Relaxed crystal structures

GeSiO4 (I-4), relaxed in HSE06:
{"group": "I-4", "cell": {"a": 5.027, "c": 7.456}, "sites": [["Ge", "2a", 0, 0, 0], ["Si", "2c", 0, 0.5, 0.25], ["O", "8g", 0.1189, 0.2601, 0.1295]]}

Be2GeSiN4 (I-4), relaxed in HSE06:
{"group": "I-4", "cell": {"a": 4.105, "c": 8.254}, "sites": [["Be", "2a", 0, 0, 0], ["Be", "2c", 0, 0.5, 0.25], ["Ge", "2b", 0, 0, 0.5], ["Si", "2d", 0, 0.5, 0.75], ["N", "8g", 0.2379, 0.2439, 0.8705]]}

AgGeSiP3 (Cm), relaxed in HSE06:
{"group": "Cm", "cell": {"a": 12.75, "b": 3.749, "c": 5.615, "beta": 115.93}, "sites": [["Ag", "2a", 0, 0, 0], ["Ge", "2a", 0.3335, 0, 0.3376], ["Si", "2a", 0.6633, 0, 0.6657], ["P", "2a", 0.1743, 0, 0.9147], ["P", "2a", 0.5031, 0, 0.295], ["P", "2a", 0.8209, 0, 0.5789]]}

Mg6Ge2Si (Immm), relaxed in HSE06:
{"group": "Immm", "cell": {"a": 4.505, "b": 6.356, "c": 13.518}, "sites": [["Mg", "4g", 0, 0.2514, 0], ["Mg", "8l", 0, 0.2493, 0.334], ["Ge", "4i", 0, 0, 0.1665], ["Si", "2c", 0.5, 0.5, 0]]}

GeSiS4 (I-4), relaxed in HSE06:
{"group": "I-4", "cell": {"a": 5.65, "c": 8.853}, "sites": [["Ge", "2a", 0, 0, 0], ["Si", "2c", 0, 0.5, 0.25], ["S", "8g", 0.2192, 0.2591, 0.1287]]}

GeSiSe3 (C2/m), relaxed in HSE06:
{"group": "C2/m", "cell": {"a": 11.991, "b": 3.631, "c": 12.823, "beta": 90.1}, "sites": [["Ge", "4i", 0.0978, 0, 0.12], ["Si", "4i", 0.3843, 0, 0.2769], ["Se", "4i", 0.1543, 0, 0.6164], ["Se", "4i", 0.3075, 0, 0.1181], ["Se", "4i", 0.4232, 0, 0.7391]]}

GeSiTe3 (P-31m), relaxed in HSE06:
{"group": "P-31m", "cell": {"a": 6.859, "c": 7.395}, "sites": [["Ge", "2c", "1/3", "2/3", 0], ["Si", "2e", 0, 0, 0.1559], ["Te", "6k", 0.3495, 0, 0.2536]]}

SbSiTe3 (P-31m), relaxed in HSE06:
{"group": "P-31m", "cell": {"a": 7.208, "c": 7.723}, "sites": [["Sb", "2c", "1/3", "2/3", 0], ["Si", "2e", 0, 0, 0.1487], ["Te", "6k", 0.3311, 0, 0.2516]]}

GeSi2H (P-3m1), relaxed in HSE06:
{"group": "P-3m1", "cell": {"a": 3.897, "c": 12.417}, "sites": [["Ge", "2d", "1/3", "2/3", 0.0354], ["Si", "2d", "1/3", "2/3", 0.2295], ["Si", "2d", "1/3", "2/3", 0.7113], ["H", "2d", "1/3", "2/3", 0.5909]]}

SiH2 (Cmcm), relaxed in HSE06:
{"group": "Cmcm", "cell": {"a": 9.893, "b": 5.813, "c": 3.908}, "sites": [["Si", "4c", 0, 0.1114, 0.25], ["H", "8g", 0.1215, 0.2628, 0.25]]}
